Relaxed structures from a DFT study of the gas-phase abstraction Pt(MeCp)(CH3)3 + CH3 → Pt(cyclo[C(CH2)CHCHCHCH])(CH3)3 + CH4

They can include metastable forms and fragments. Learned potentials proposed many of the starting structures.

A free molecule (9 C, 15 H and 1 Pt atoms, doublet), relaxed in ωB97X-D3(BJ):
25
pbc="F F F"
Pt -0.358 0.19 -0.013
C 2.412 -1.805 0.072
H 2.477 -2.519 -0.752
H 2.693 -2.132 1.075
C 1.948 -0.487 -0.153
C 1.526 0.078 -1.406
H 1.519 -0.451 -2.358
C 1.172 1.45 -1.206
H 0.875 2.159 -1.978
C 1.345 1.738 0.184
H 1.152 2.699 0.66
C 1.77 0.558 0.845
H 2.014 0.464 1.903
C -1.79 -0.372 -1.362
H -1.753 0.305 -2.23
H -1.591 -1.401 -1.703
H -2.802 -0.337 -0.934
C -1.794 1.336 0.884
H -2.727 0.779 1.039
H -2.001 2.21 0.247
H -1.421 1.678 1.862
C -1.079 -1.322 1.167
H -2.137 -1.542 0.967
H -0.968 -1.053 2.229
H -0.483 -2.224 0.958

The reactants' complex (10 C, 19 H and 1 Pt atoms, doublet), relaxed in ωB97X-D3(BJ):
30
pbc="F F F"
Pt 0.203 -0.685 -0.495
C 0.732 -1.568 -2.268
H 1.08 -2.595 -2.075
H -0.147 -1.605 -2.93
H 1.533 -1.02 -2.782
C 2.22 -0.687 -0.113
H 2.569 -1.726 -0.006
H 2.425 -0.15 0.826
H 2.796 -0.21 -0.918
C 0.465 1.081 -1.498
H 0.317 1.918 -0.798
H -0.282 1.154 -2.305
H 1.467 1.171 -1.943
C -2.19 1.41 0.683
H -1.469 2.093 1.156
H -3.139 1.474 1.239
H -2.374 1.756 -0.345
C -1.676 0.001 0.694
C -0.735 -0.543 1.613
H -0.267 -0.002 2.434
C -0.552 -1.938 1.298
H 0.093 -2.635 1.83
C -1.374 -2.242 0.185
H -1.453 -3.213 -0.303
C -2.055 -1.044 -0.213
H -2.782 -0.953 -1.019
C 1.14 2.688 2.012
H 1.091 3.696 1.594
H 1.32 1.834 1.357
H 1.045 2.544 3.09
